Relaxed crystal structures

Zn3Sn(CN2)4 (C2), relaxed in r2SCAN:
{"group": "I2", "cell": {"a": 5.378, "b": 8.34, "c": 9.787, "beta": 88.41}, "sites": [["Sn", "2a", 0, 0.05, 0], ["Zn", "2b", 0.5, 0.3577, 0], ["Zn", "4c", 0.2385, 0.1759, 0.3166], ["C", "2a", 0, 0.4886, 0], ["C", "2b", 0.5, 0.87, 0], ["C", "4c", 0.7119, 0.1805, 0.2223], ["N", "4c", 0.286, 0.8652, 0.0463], ["N", "4c", 0.2012, 0.4903, 0.0554], ["N", "4c", 0.912, 0.1231, 0.2485], ["N", "4c", 0.5094, 0.2288, 0.1814]]}

Zn19Sn(CN2)20 (P1), relaxed in r2SCAN:
{"group": "P1", "cell": {"a": 10.325, "b": 10.368, "c": 10.229, "alpha": 92.56, "beta": 93.27, "gamma": 75.02}, "sites": [["Sn", "1a", 0.9302, 0.1471, 0.1593], ["Zn", "1a", 0.1662, 0.3662, 0.761], ["Zn", "1a", 0.3457, 0.5794, 0.3707], ["Zn", "1a", 0.5675, 0.7594, 0.9703], ["Zn", "1a", 0.7559, 0.9589, 0.5723], ["Zn", "1a", 0.9899, 0.783, 0.9309], ["Zn", "1a", 0.1881, 0.9869, 0.5335], ["Zn", "1a", 0.3887, 0.1853, 0.1304], ["Zn", "1a", 0.5897, 0.3842, 0.7346], ["Zn", "1a", 0.7824, 0.5904, 0.3344], ["Zn", "1a", 0.2459, 0.9335, 0.0277], ["Zn", "1a", 0.4337, 0.1376, 0.631], ["Zn", "1a", 0.6153, 0.3523, 0.2496], ["Zn", "1a", 0.8366, 0.5353, 0.8358], ["Zn", "1a", 0.0239, 0.7442, 0.4314], ["Zn", "1a", 0.8153, 0.1093, 0.859], ["Zn", "1a", 0.0066, 0.312, 0.4632], ["Zn", "1a", 0.2105, 0.5105, 0.0657], ["Zn", "1a", 0.4148, 0.7122, 0.6683], ["Zn", "1a", 0.6176, 0.916, 0.2672], ["C", "1a", 0.7383, 0.1167, 0.3711], ["C", "1a", 0.9854, 0.2799, 0.9044], ["C", "1a", 0.1621, 0.4922, 0.5191], ["C", "1a", 0.3687, 0.6867, 0.1214], ["C", "1a", 0.5672, 0.8899, 0.7289], ["C", "1a", 0.9765, 0.6622, 0.1757], ["C", "1a", 0.1829, 0.8588, 0.7777], ["C", "1a", 0.3811, 0.0603, 0.3751], ["C", "1a", 0.588, 0.2626, 0.9857], ["C", "1a", 0.783, 0.4659, 0.5809], ["C", "1a", 0.1232, 0.9243, 0.2777], ["C", "1a", 0.3136, 0.1301, 0.8748], ["C", "1a", 0.491, 0.3414, 0.4842], ["C", "1a", 0.7097, 0.5287, 0.0823], ["C", "1a", 0.9083, 0.7286, 0.6787], ["C", "1a", 0.7419, 0.9177, 0.0193], ["C", "1a", 0.9374, 0.1174, 0.6168], ["C", "1a", 0.133, 0.3132, 0.2146], ["C", "1a", 0.3417, 0.5195, 0.8232], ["C", "1a", 0.5338, 0.7243, 0.4206], ["N", "1a", 0.7543, 0.2259, 0.3543], ["N", "1a", 1.001, 0.3809, 0.8577], ["N", "1a", 0.1824, 0.5871, 0.4643], ["N", "1a", 0.4014, 0.7722, 0.0619], ["N", "1a", 0.5925, 0.9813, 0.6722], ["N", "1a", 0.7309, 0.0008, 0.3865], ["N", "1a", 0.9679, 0.1787, 0.9497], ["N", "1a", 0.1379, 0.3978, 0.5715], ["N", "1a", 0.3299, 0.6035, 0.1786], ["N", "1a", 0.538, 0.7988, 0.7824], ["N", "1a", 0.0336, 0.6518, 0.0725], ["N", "1a", 0.2369, 0.8546, 0.6736], ["N", "1a", 0.4352, 0.0538, 0.2708], ["N", "1a", 0.6443, 0.2566, 0.8823], ["N", "1a", 0.84, 0.4657, 0.4792], ["N", "1a", 0.9241, 0.6721, 0.2811], ["N", "1a", 0.136, 0.8612, 0.8853], ["N", "1a", 0.3326, 0.0652, 0.4822], ["N", "1a", 0.5358, 0.2678, 0.0911], ["N", "1a", 0.7327, 0.466, 0.6864], ["N", "1a", 0.1222, 0.9787, 0.1733], ["N", "1a", 0.3021, 0.1865, 0.7707], ["N", "1a", 0.473, 0.3987, 0.3804], ["N", "1a", 0.7082, 0.5821, 0.9776], ["N", "1a", 0.8979, 0.7845, 0.5743], ["N", "1a", 0.1173, 0.8802, 0.3851], ["N", "1a", 0.325, 0.0782, 0.9814], ["N", "1a", 0.5097, 0.2862, 0.5896], ["N", "1a", 0.7101, 0.4818, 0.1901], ["N", "1a", 0.9166, 0.6792, 0.7861], ["N", "1a", 0.8306, 0.9445, 0.9588], ["N", "1a", 0.0273, 0.1444, 0.559], ["N", "1a", 0.2217, 0.3403, 0.1557], ["N", "1a", 0.431, 0.5461, 0.7644], ["N", "1a", 0.6229, 0.7486, 0.3598], ["N", "1a", 0.6557, 0.886, 0.078], ["N", "1a", 0.8492, 0.0855, 0.6722], ["N", "1a", 0.0443, 0.2817, 0.2715], ["N", "1a", 0.2535, 0.4864, 0.8783], ["N", "1a", 0.4451, 0.695, 0.4784]]}

Zn9In(CN2)10 (P1), relaxed in r2SCAN:
{"group": "P1", "cell": {"a": 10.412, "b": 10.344, "c": 10.293, "alpha": 92.28, "beta": 92.86, "gamma": 74.66}, "sites": [["In", "1a", 0.9245, 0.137, 0.1701], ["In", "1a", 0.3215, 0.6152, 0.3754], ["Zn", "1a", 0.164, 0.364, 0.7701], ["Zn", "1a", 0.5751, 0.7617, 0.9706], ["Zn", "1a", 0.7516, 0.9642, 0.5735], ["Zn", "1a", 0.9889, 0.7814, 0.928], ["Zn", "1a", 0.1923, 0.9761, 0.5278], ["Zn", "1a", 0.3865, 0.1866, 0.1299], ["Zn", "1a", 0.5904, 0.382, 0.7332], ["Zn", "1a", 0.786, 0.5837, 0.3339], ["Zn", "1a", 0.2448, 0.9348, 0.0196], ["Zn", "1a", 0.4268, 0.1427, 0.6262], ["Zn", "1a", 0.6042, 0.3589, 0.2457], ["Zn", "1a", 0.8401, 0.5298, 0.8374], ["Zn", "1a", 0.0103, 0.7488, 0.4315], ["Zn", "1a", 0.8165, 0.1097, 0.86], ["Zn", "1a", 0.0063, 0.3038, 0.4638], ["Zn", "1a", 0.2052, 0.5071, 0.0606], ["Zn", "1a", 0.423, 0.7157, 0.6808], ["Zn", "1a", 0.624, 0.9204, 0.2679], ["C", "1a", 0.7276, 0.124, 0.3742], ["C", "1a", 0.9851, 0.2745, 0.9046], ["C", "1a", 0.1523, 0.4853, 0.5307], ["C", "1a", 0.3686, 0.6877, 0.1098], ["C", "1a", 0.5675, 0.8969, 0.7294], ["C", "1a", 0.9748, 0.6624, 0.175], ["C", "1a", 0.1843, 0.8559, 0.7774], ["C", "1a", 0.3827, 0.0595, 0.3739], ["C", "1a", 0.5854, 0.2638, 0.9839], ["C", "1a", 0.7845, 0.4631, 0.5828], ["C", "1a", 0.1519, 0.8952, 0.2769], ["C", "1a", 0.3169, 0.1289, 0.8747], ["C", "1a", 0.4801, 0.3547, 0.4833], ["C", "1a", 0.7074, 0.5316, 0.0834], ["C", "1a", 0.9052, 0.7285, 0.6789], ["C", "1a", 0.7425, 0.9158, 0.017], ["C", "1a", 0.9375, 0.1094, 0.612], ["C", "1a", 0.1367, 0.3179, 0.2206], ["C", "1a", 0.3423, 0.5203, 0.8225], ["C", "1a", 0.5428, 0.7301, 0.4278], ["N", "1a", 0.7327, 0.237, 0.359], ["N", "1a", 0.003, 0.3802, 0.867], ["N", "1a", 0.1642, 0.5871, 0.4809], ["N", "1a", 0.405, 0.7684, 0.0488], ["N", "1a", 0.5875, 0.9891, 0.67], ["N", "1a", 0.7326, 0.0037, 0.3887], ["N", "1a", 0.9673, 0.1716, 0.9432], ["N", "1a", 0.1338, 0.3874, 0.5798], ["N", "1a", 0.324, 0.6085, 0.1685], ["N", "1a", 0.544, 0.8039, 0.7852], ["N", "1a", 0.0313, 0.6525, 0.0722], ["N", "1a", 0.2411, 0.8511, 0.6752], ["N", "1a", 0.4386, 0.0547, 0.2714], ["N", "1a", 0.6416, 0.2548, 0.8806], ["N", "1a", 0.8416, 0.4624, 0.4815], ["N", "1a", 0.9228, 0.6715, 0.2803], ["N", "1a", 0.1355, 0.8588, 0.8836], ["N", "1a", 0.3322, 0.063, 0.4797], ["N", "1a", 0.532, 0.2717, 0.0886], ["N", "1a", 0.7343, 0.4633, 0.688], ["N", "1a", 0.1481, 0.9546, 0.179], ["N", "1a", 0.3038, 0.1866, 0.7717], ["N", "1a", 0.461, 0.4159, 0.3812], ["N", "1a", 0.7109, 0.5814, 0.9781], ["N", "1a", 0.89, 0.7877, 0.5761], ["N", "1a", 0.1531, 0.8395, 0.3836], ["N", "1a", 0.3289, 0.0763, 0.9807], ["N", "1a", 0.5004, 0.295, 0.5855], ["N", "1a", 0.7015, 0.489, 0.1917], ["N", "1a", 0.9185, 0.6753, 0.7842], ["N", "1a", 0.827, 0.9396, 0.9501], ["N", "1a", 0.0271, 0.1289, 0.5483], ["N", "1a", 0.2246, 0.3415, 0.1558], ["N", "1a", 0.4332, 0.5459, 0.7663], ["N", "1a", 0.6297, 0.7507, 0.3637], ["N", "1a", 0.6588, 0.8859, 0.0806], ["N", "1a", 0.8478, 0.0866, 0.6714], ["N", "1a", 0.0508, 0.2899, 0.2805], ["N", "1a", 0.2527, 0.489, 0.8755], ["N", "1a", 0.4545, 0.7051, 0.4903]]}

Zn19Ge(CN2)20 (P1), relaxed in r2SCAN:
{"group": "P1", "cell": {"a": 10.261, "b": 10.347, "c": 10.284, "alpha": 92, "beta": 92.77, "gamma": 73.4}, "sites": [["Ge", "1a", 0.9401, 0.1961, 0.1591], ["Zn", "1a", 0.1664, 0.3734, 0.7659], ["Zn", "1a", 0.3623, 0.5703, 0.3664], ["Zn", "1a", 0.5546, 0.7689, 0.9692], ["Zn", "1a", 0.7565, 0.9564, 0.5612], ["Zn", "1a", 0.9873, 0.7771, 0.9264], ["Zn", "1a", 0.1858, 0.9849, 0.5311], ["Zn", "1a", 0.3944, 0.1819, 0.1282], ["Zn", "1a", 0.5931, 0.3785, 0.7328], ["Zn", "1a", 0.7881, 0.5859, 0.3334], ["Zn", "1a", 0.2149, 0.9541, 0.023], ["Zn", "1a", 0.4321, 0.1377, 0.6283], ["Zn", "1a", 0.6343, 0.3404, 0.2382], ["Zn", "1a", 0.8364, 0.5305, 0.8372], ["Zn", "1a", 0.0305, 0.7427, 0.4278], ["Zn", "1a", 0.8266, 0.1009, 0.8524], ["Zn", "1a", 0.0187, 0.3137, 0.474], ["Zn", "1a", 0.2178, 0.5126, 0.0693], ["Zn", "1a", 0.416, 0.7093, 0.6665], ["Zn", "1a", 0.6155, 0.9116, 0.2612], ["C", "1a", 0.7752, 0.0894, 0.3343], ["C", "1a", 0.9972, 0.2611, 0.8769], ["C", "1a", 0.1725, 0.4924, 0.5186], ["C", "1a", 0.3633, 0.6973, 0.1228], ["C", "1a", 0.5654, 0.8857, 0.7205], ["C", "1a", 0.9785, 0.6613, 0.1764], ["C", "1a", 0.1801, 0.8537, 0.7751], ["C", "1a", 0.3793, 0.0618, 0.3767], ["C", "1a", 0.5954, 0.2557, 0.9826], ["C", "1a", 0.7819, 0.463, 0.5805], ["C", "1a", 0.0962, 0.9473, 0.275], ["C", "1a", 0.3137, 0.1339, 0.8772], ["C", "1a", 0.5107, 0.3313, 0.4805], ["C", "1a", 0.7091, 0.5319, 0.0812], ["C", "1a", 0.9099, 0.7245, 0.6755], ["C", "1a", 0.7373, 0.9188, 0.0157], ["C", "1a", 0.9311, 0.118, 0.6103], ["C", "1a", 0.1438, 0.3183, 0.2273], ["C", "1a", 0.3437, 0.5187, 0.8245], ["C", "1a", 0.5374, 0.7227, 0.4208], ["N", "1a", 0.8059, 0.1883, 0.2973], ["N", "1a", 1.0029, 0.3774, 0.8587], ["N", "1a", 0.1952, 0.5836, 0.4593], ["N", "1a", 0.3858, 0.7895, 0.0653], ["N", "1a", 0.5919, 0.9725, 0.6576], ["N", "1a", 0.7403, -0.0056, 0.3715], ["N", "1a", 0.9958, 0.148, 0.8998], ["N", "1a", 0.145, 0.4024, 0.5757], ["N", "1a", 0.3361, 0.6055, 0.178], ["N", "1a", 0.5324, 0.8005, 0.7799], ["N", "1a", 0.0339, 0.6515, 0.0725], ["N", "1a", 0.232, 0.8506, 0.6698], ["N", "1a", 0.4357, 0.0551, 0.2737], ["N", "1a", 0.6503, 0.2511, 0.879], ["N", "1a", 0.8385, 0.4586, 0.4776], ["N", "1a", 0.9286, 0.6695, 0.2831], ["N", "1a", 0.1354, 0.8528, 0.883], ["N", "1a", 0.3282, 0.0674, 0.4827], ["N", "1a", 0.545, 0.259, 0.0891], ["N", "1a", 0.7318, 0.4656, 0.6863], ["N", "1a", 0.0852, 1.0089, 0.1724], ["N", "1a", 0.308, 0.1886, 0.773], ["N", "1a", 0.5021, 0.3878, 0.3765], ["N", "1a", 0.701, 0.5866, 0.9766], ["N", "1a", 0.9025, 0.7793, 0.5706], ["N", "1a", 0.1068, 0.8909, 0.3785], ["N", "1a", 0.3173, 0.0849, 0.9847], ["N", "1a", 0.5176, 0.2799, 0.5869], ["N", "1a", 0.7167, 0.4819, 0.1888], ["N", "1a", 0.9146, 0.6759, 0.7829], ["N", "1a", 0.8274, 0.9426, 0.9556], ["N", "1a", 0.0258, 0.1467, 0.5624], ["N", "1a", 0.231, 0.3455, 0.1666], ["N", "1a", 0.4321, 0.543, 0.7623], ["N", "1a", 0.6261, 0.7486, 0.3603], ["N", "1a", 0.6488, 0.8888, 0.0736], ["N", "1a", 0.839, 0.0853, 0.6585], ["N", "1a", 0.0559, 0.2847, 0.2843], ["N", "1a", 0.2563, 0.4875, 0.8827], ["N", "1a", 0.4503, 0.6901, 0.4782]]}

Zn9In(CN2)10 (P1), no spin, relaxed in r2SCAN:
{"group": "P1", "cell": {"a": 10.385, "b": 10.396, "c": 10.276, "alpha": 92.25, "beta": 92.87, "gamma": 74.77}, "sites": [["In", "1a", 0.9228, 0.1552, 0.1573], ["Zn", "1a", 0.1692, 0.3659, 0.7637], ["Zn", "1a", 0.3427, 0.5832, 0.3671], ["Zn", "1a", 0.569, 0.7567, 0.9671], ["Zn", "1a", 0.7563, 0.9573, 0.5703], ["Zn", "1a", 0.9964, 0.7765, 0.9307], ["Zn", "1a", 0.1818, 0.9851, 0.529], ["Zn", "1a", 0.3875, 0.1799, 0.1302], ["In", "1a", 0.5974, 0.3744, 0.73], ["Zn", "1a", 0.7847, 0.5891, 0.3295], ["Zn", "1a", 0.2442, 0.9332, 0.0253], ["Zn", "1a", 0.4283, 0.1294, 0.6256], ["Zn", "1a", 0.6202, 0.3475, 0.2472], ["Zn", "1a", 0.8501, 0.5311, 0.8431], ["Zn", "1a", 0.0218, 0.7464, 0.4291], ["Zn", "1a", 0.831, 0.0946, 0.8614], ["Zn", "1a", 0.0186, 0.31, 0.4677], ["Zn", "1a", 0.2126, 0.5069, 0.0692], ["Zn", "1a", 0.4145, 0.7161, 0.6644], ["Zn", "1a", 0.6208, 0.9133, 0.2653], ["C", "1a", 0.7346, 0.1155, 0.3735], ["C", "1a", 0.9956, 0.2682, 0.8915], ["C", "1a", 0.1644, 0.4943, 0.5209], ["C", "1a", 0.3692, 0.6859, 0.1172], ["C", "1a", 0.5682, 0.8866, 0.7253], ["C", "1a", 0.9783, 0.6594, 0.1752], ["C", "1a", 0.1856, 0.856, 0.7761], ["C", "1a", 0.3802, 0.0552, 0.3728], ["C", "1a", 0.5928, 0.2527, 0.9884], ["C", "1a", 0.7922, 0.4667, 0.5784], ["C", "1a", 0.1238, 0.9211, 0.276], ["C", "1a", 0.3193, 0.1285, 0.8744], ["C", "1a", 0.4854, 0.3386, 0.4753], ["C", "1a", 0.708, 0.5265, 0.0804], ["C", "1a", 0.912, 0.7263, 0.6788], ["C", "1a", 0.745, 0.9079, 0.0165], ["C", "1a", 0.9323, 0.1205, 0.6165], ["C", "1a", 0.1429, 0.3149, 0.2217], ["C", "1a", 0.3426, 0.5206, 0.8231], ["C", "1a", 0.5366, 0.7197, 0.4192], ["N", "1a", 0.746, 0.2271, 0.3643], ["N", "1a", 1.0085, 0.378, 0.8608], ["N", "1a", 0.1822, 0.5884, 0.4633], ["N", "1a", 0.4024, 0.7689, 0.0551], ["N", "1a", 0.5909, 0.9785, 0.6677], ["N", "1a", 0.731, -0.0022, 0.3845], ["N", "1a", 0.9848, 0.1615, 0.9254], ["N", "1a", 0.1424, 0.4004, 0.5761], ["N", "1a", 0.3294, 0.6049, 0.1766], ["N", "1a", 0.5411, 0.7945, 0.7789], ["N", "1a", 0.0355, 0.6464, 0.0723], ["N", "1a", 0.2386, 0.8552, 0.672], ["N", "1a", 0.4366, 0.0482, 0.2701], ["N", "1a", 0.6527, 0.2414, 0.8858], ["N", "1a", 0.8464, 0.4662, 0.4767], ["N", "1a", 0.9252, 0.6716, 0.2801], ["N", "1a", 0.1399, 0.8552, 0.8832], ["N", "1a", 0.3291, 0.0612, 0.4788], ["N", "1a", 0.539, 0.2606, 0.0917], ["N", "1a", 0.745, 0.4677, 0.6865], ["N", "1a", 0.1274, 0.9699, 0.1714], ["N", "1a", 0.3089, 0.1888, 0.7725], ["N", "1a", 0.4685, 0.3976, 0.3741], ["N", "1a", 0.7081, 0.5749, 0.9733], ["N", "1a", 0.8984, 0.7838, 0.5753], ["N", "1a", 0.1131, 0.8817, 0.3856], ["N", "1a", 0.3305, 0.073, 0.9785], ["N", "1a", 0.5041, 0.2794, 0.5795], ["N", "1a", 0.7058, 0.4845, 0.1897], ["N", "1a", 0.9248, 0.6743, 0.7849], ["N", "1a", 0.8331, 0.9318, 0.954], ["N", "1a", 0.0256, 0.1465, 0.5646], ["N", "1a", 0.2298, 0.3366, 0.1542], ["N", "1a", 0.4312, 0.5467, 0.7611], ["N", "1a", 0.6249, 0.7457, 0.3595], ["N", "1a", 0.6585, 0.8785, 0.0766], ["N", "1a", 0.8403, 0.091, 0.668], ["N", "1a", 0.057, 0.2881, 0.2831], ["N", "1a", 0.2563, 0.4894, 0.88], ["N", "1a", 0.4489, 0.6885, 0.4767]]}

ZnBe2N2 (R-3m), relaxed in r2SCANh:
{"group": "R-3m", "cell": {"a": 2.975, "c": 17.285}, "sites": [["Zn", "3a", 0, 0, 0], ["Be", "6c", 0, 0, 0.2089], ["N", "6c", 0, 0, 0.1048]]}

Zn9In(CN2)10 (P1), relaxed in SCAN:
{"group": "P1", "cell": {"a": 10.352, "b": 10.368, "c": 10.265, "alpha": 92.19, "beta": 93, "gamma": 74.92}, "sites": [["In", "1a", 0.9197, 0.149, 0.1552], ["Zn", "1a", 0.1638, 0.3723, 0.7641], ["Zn", "1a", 0.345, 0.5801, 0.3687], ["Zn", "1a", 0.5675, 0.7589, 0.9679], ["Zn", "1a", 0.7556, 0.9556, 0.5704], ["Zn", "1a", 0.9848, 0.7829, 0.9276], ["Zn", "1a", 0.1824, 0.9864, 0.5345], ["In", "1a", 0.3876, 0.1881, 0.1326], ["Zn", "1a", 0.5881, 0.3854, 0.73], ["Zn", "1a", 0.7866, 0.5909, 0.3393], ["Zn", "1a", 0.2398, 0.9286, 0.0245], ["Zn", "1a", 0.435, 0.1386, 0.6305], ["Zn", "1a", 0.6247, 0.3551, 0.2543], ["Zn", "1a", 0.8393, 0.5318, 0.8398], ["Zn", "1a", 0.024, 0.7479, 0.4307], ["Zn", "1a", 0.8188, 0.1055, 0.8549], ["Zn", "1a", 0.0072, 0.3155, 0.4738], ["Zn", "1a", 0.2052, 0.5197, 0.0654], ["Zn", "1a", 0.4144, 0.712, 0.6672], ["Zn", "1a", 0.6272, 0.9091, 0.2679], ["C", "1a", 0.7364, 0.1164, 0.3749], ["C", "1a", 0.9881, 0.2728, 0.8921], ["C", "1a", 0.1627, 0.4956, 0.5209], ["C", "1a", 0.3687, 0.6876, 0.1191], ["C", "1a", 0.5658, 0.8895, 0.7266], ["C", "1a", 0.9738, 0.6674, 0.1768], ["C", "1a", 0.1823, 0.8558, 0.7771], ["C", "1a", 0.3819, 0.0553, 0.3807], ["C", "1a", 0.5935, 0.2641, 0.9826], ["C", "1a", 0.7822, 0.4683, 0.5857], ["C", "1a", 0.1275, 0.9249, 0.2796], ["C", "1a", 0.3126, 0.129, 0.8703], ["C", "1a", 0.4875, 0.3412, 0.48], ["C", "1a", 0.7109, 0.5333, 0.0864], ["C", "1a", 0.9083, 0.7259, 0.6778], ["C", "1a", 0.7366, 0.9181, 0.0152], ["C", "1a", 0.9347, 0.1174, 0.6166], ["C", "1a", 0.1321, 0.3264, 0.2261], ["C", "1a", 0.3429, 0.5195, 0.8249], ["C", "1a", 0.5353, 0.7214, 0.4222], ["N", "1a", 0.7489, 0.2275, 0.3655], ["N", "1a", 0.0027, 0.3814, 0.8599], ["N", "1a", 0.182, 0.5885, 0.4622], ["N", "1a", 0.4012, 0.7709, 0.0564], ["N", "1a", 0.5905, 0.9811, 0.6696], ["N", "1a", 0.7325, -0.0015, 0.3855], ["N", "1a", 0.9748, 0.1672, 0.9272], ["N", "1a", 0.1391, 0.4029, 0.5767], ["N", "1a", 0.3285, 0.6068, 0.1783], ["N", "1a", 0.5377, 0.7981, 0.7803], ["N", "1a", 0.0298, 0.6576, 0.0736], ["N", "1a", 0.2375, 0.8539, 0.6745], ["N", "1a", 0.4394, 0.0445, 0.2775], ["N", "1a", 0.6447, 0.2559, 0.8779], ["N", "1a", 0.84, 0.4682, 0.4851], ["N", "1a", 0.9225, 0.677, 0.2822], ["N", "1a", 0.1342, 0.8562, 0.8832], ["N", "1a", 0.332, 0.0626, 0.4859], ["N", "1a", 0.5459, 0.2723, 0.0913], ["N", "1a", 0.7316, 0.4675, 0.6905], ["N", "1a", 0.1325, 0.9758, 0.1761], ["N", "1a", 0.3022, 0.1884, 0.7694], ["N", "1a", 0.4691, 0.3946, 0.3742], ["N", "1a", 0.7102, 0.5842, 0.9808], ["N", "1a", 0.8976, 0.7819, 0.5737], ["N", "1a", 0.1156, 0.8841, 0.388], ["N", "1a", 0.3238, 0.0729, 0.9755], ["N", "1a", 0.5059, 0.2893, 0.5869], ["N", "1a", 0.7105, 0.4889, 0.1949], ["N", "1a", 0.9169, 0.6763, 0.7848], ["N", "1a", 0.8236, 0.9412, 0.9508], ["N", "1a", 0.0273, 0.1469, 0.5659], ["N", "1a", 0.2177, 0.3502, 0.156], ["N", "1a", 0.4307, 0.546, 0.7643], ["N", "1a", 0.6246, 0.747, 0.3637], ["N", "1a", 0.6501, 0.8897, 0.0767], ["N", "1a", 0.8447, 0.0839, 0.6665], ["N", "1a", 0.0489, 0.2989, 0.2885], ["N", "1a", 0.2562, 0.4862, 0.8816], ["N", "1a", 0.447, 0.6901, 0.4786]]}

ZnSi3C2N2 (Pmn21), relaxed in r2SCANh:
{"group": "Pmn2_1", "cell": {"a": 6.144, "b": 5.266, "c": 5.031}, "sites": [["Zn", "2a", 0, 0.1723, 0.49], ["Si", "4b", 0.2506, 0.3387, 0.9898], ["Si", "2a", 0, 0.8242, -0.0104], ["N", "2a", 0, 0.1554, 0.9054], ["N", "2a", 0, 0.7997, 0.3495], ["C", "4b", 0.2683, 0.3405, 0.3534]]}

Zn9In(CN2)10 (P1), relaxed in r2SCAN:
{"group": "P1", "cell": {"a": 10.257, "b": 10.537, "c": 10.252, "alpha": 92.14, "beta": 92.27, "gamma": 73.13}, "sites": [["In", "1a", 0.054, 0.7422, 0.9233], ["In", "1a", 0.864, 0.094, 0.8676], ["Zn", "1a", 0.9657, 0.182, 0.1862], ["Zn", "1a", 0.1664, 0.3666, 0.7702], ["Zn", "1a", 0.3599, 0.5755, 0.3679], ["Zn", "1a", 0.5561, 0.7686, 0.9664], ["Zn", "1a", 0.7586, 0.9645, 0.5626], ["Zn", "1a", 0.1926, 0.9842, 0.5139], ["Zn", "1a", 0.41, 0.1758, 0.1287], ["Zn", "1a", 0.5874, 0.3769, 0.7273], ["Zn", "1a", 0.7824, 0.5867, 0.3368], ["Zn", "1a", 0.2265, 0.9576, 0.0209], ["Zn", "1a", 0.4338, 0.1381, 0.6248], ["Zn", "1a", 0.6367, 0.3426, 0.2341], ["Zn", "1a", 0.822, 0.5387, 0.8298], ["Zn", "1a", 0.0287, 0.744, 0.4255], ["Zn", "1a", 0.0229, 0.322, 0.4721], ["Zn", "1a", 0.2309, 0.4975, 0.0775], ["Zn", "1a", 0.4006, 0.7188, 0.6753], ["Zn", "1a", 0.6286, 0.902, 0.2667], ["C", "1a", 0.7722, 0.0905, 0.3241], ["C", "1a", 0.9676, 0.3059, 0.9334], ["C", "1a", 0.1697, 0.496, 0.5243], ["C", "1a", 0.3583, 0.6993, 0.1162], ["C", "1a", 0.5653, 0.8889, 0.7199], ["C", "1a", 0.9776, 0.6301, 0.1852], ["C", "1a", 0.1623, 0.9369, 0.763], ["C", "1a", 0.3892, 0.0594, 0.3718], ["C", "1a", 0.5987, 0.2547, 0.9752], ["C", "1a", 0.7794, 0.4577, 0.5786], ["C", "1a", 0.1096, 0.9365, 0.2706], ["C", "1a", 0.3227, 0.1338, 0.8763], ["C", "1a", 0.5078, 0.3354, 0.4756], ["C", "1a", 0.7041, 0.5332, 0.08], ["C", "1a", 0.901, 0.7273, 0.6702], ["C", "1a", 0.7461, 0.9087, 0.0215], ["C", "1a", 0.937, 0.1245, 0.6021], ["C", "1a", 0.1589, 0.3155, 0.2312], ["C", "1a", 0.3452, 0.5107, 0.825], ["C", "1a", 0.531, 0.7258, 0.4281], ["N", "1a", 0.7982, 0.1841, 0.275], ["N", "1a", 0.9953, 0.3824, 0.8609], ["N", "1a", 0.1928, 0.5837, 0.4625], ["N", "1a", 0.3798, 0.7869, 0.0524], ["N", "1a", 0.5941, 0.9761, 0.6616], ["N", "1a", 0.7427, -0.0015, 0.3726], ["N", "1a", 0.9299, 0.2299, 0.0009], ["N", "1a", 0.1408, 0.4087, 0.5827], ["N", "1a", 0.3332, 0.6114, 0.1769], ["N", "1a", 0.531, 0.804, 0.7765], ["N", "1a", 0.0305, 0.5924, 0.0814], ["N", "1a", 0.228, 0.874, 0.6722], ["N", "1a", 0.4492, 0.0478, 0.2698], ["N", "1a", 0.6517, 0.2451, 0.8687], ["N", "1a", 0.836, 0.4548, 0.4753], ["N", "1a", 0.9226, 0.6701, 0.2898], ["N", "1a", 0.0978, 0.9975, 0.8552], ["N", "1a", 0.334, 0.0691, 0.4771], ["N", "1a", 0.5499, 0.2622, 0.0831], ["N", "1a", 0.729, 0.4591, 0.6848], ["N", "1a", 0.1018, -0.0018, 0.1703], ["N", "1a", 0.3073, 0.1871, 0.7706], ["N", "1a", 0.5017, 0.3947, 0.3741], ["N", "1a", 0.6923, 0.5842, 0.9732], ["N", "1a", 0.9032, 0.7911, 0.5729], ["N", "1a", 0.1159, 0.8818, 0.3752], ["N", "1a", 0.3352, 0.0834, 0.9835], ["N", "1a", 0.5137, 0.281, 0.5802], ["N", "1a", 0.7132, 0.487, 0.189], ["N", "1a", 0.9019, 0.672, 0.7724], ["N", "1a", 0.8395, 0.9329, 0.9673], ["N", "1a", 0.0286, 0.1496, 0.5465], ["N", "1a", 0.2541, 0.3343, 0.1753], ["N", "1a", 0.426, 0.5446, 0.7598], ["N", "1a", 0.6229, 0.749, 0.3697], ["N", "1a", 0.6577, 0.875, 0.0762], ["N", "1a", 0.8466, 0.094, 0.658], ["N", "1a", 0.0636, 0.2939, 0.2855], ["N", "1a", 0.2652, 0.4713, 0.8868], ["N", "1a", 0.441, 0.6958, 0.4837]]}

Zn15Sn(CN2)16 (C2), relaxed in r2SCANh:
{"group": "C2", "cell": {"a": 10.828, "b": 17.51, "c": 10.389, "beta": 121.25}, "sites": [["Sn", "2a", 0, 0.0009, 0], ["Zn", "2a", 0, 0.5262, 0], ["Zn", "2b", 0, 0.264, 0.5], ["Zn", "2b", 0, 0.7732, 0.5], ["Zn", "4c", 0.2521, 0.2294, 0.0013], ["Zn", "4c", 0.2466, 0.4755, 0.4959], ["Zn", "4c", 0.2737, 0.1237, 0.2955], ["Zn", "4c", 0.2713, 0.6212, 0.2935], ["Zn", "4c", 0.2552, 0.3732, 0.7825], ["Zn", "4c", 0.2689, 0.8761, 0.7965], ["C", "2a", 0, 0.2864, 0], ["C", "2a", 0, 0.7916, 0], ["C", "2b", 0, 0.5366, 0.5], ["C", "2b", 0, 0.0318, 0.5], ["C", "4c", 0.2929, 0.9678, 0.0329], ["C", "4c", 0.2519, 0.2126, 0.5012], ["C", "4c", 0.9621, 0.1248, 0.1763], ["C", "4c", 0.9645, 0.6274, 0.1813], ["C", "4c", 0.9568, 0.3673, 0.6761], ["C", "4c", 0.9603, 0.8742, 0.6793], ["N", "4c", 0.2583, 0.9724, 0.1265], ["N", "4c", 0.1761, 0.4656, 0.0652], ["N", "4c", 0.1809, 0.2085, 0.5615], ["N", "4c", 0.1779, 0.7136, 0.5602], ["N", "4c", 0.1309, 0.288, 0.057], ["N", "4c", 0.1309, 0.7931, 0.0555], ["N", "4c", 0.1298, 0.5389, 0.5504], ["N", "4c", 0.1313, 0.0333, 0.5616], ["N", "4c", 0.0636, 0.0953, 0.1736], ["N", "4c", 0.0634, 0.5972, 0.1764], ["N", "4c", 0.0547, 0.3346, 0.6729], ["N", "4c", 0.0616, 0.8457, 0.6766], ["N", "4c", 0.8575, 0.1532, 0.172], ["N", "4c", 0.8617, 0.6577, 0.1787], ["N", "4c", 0.857, 0.4003, 0.6746], ["N", "4c", 0.8561, 0.9036, 0.6758]]}
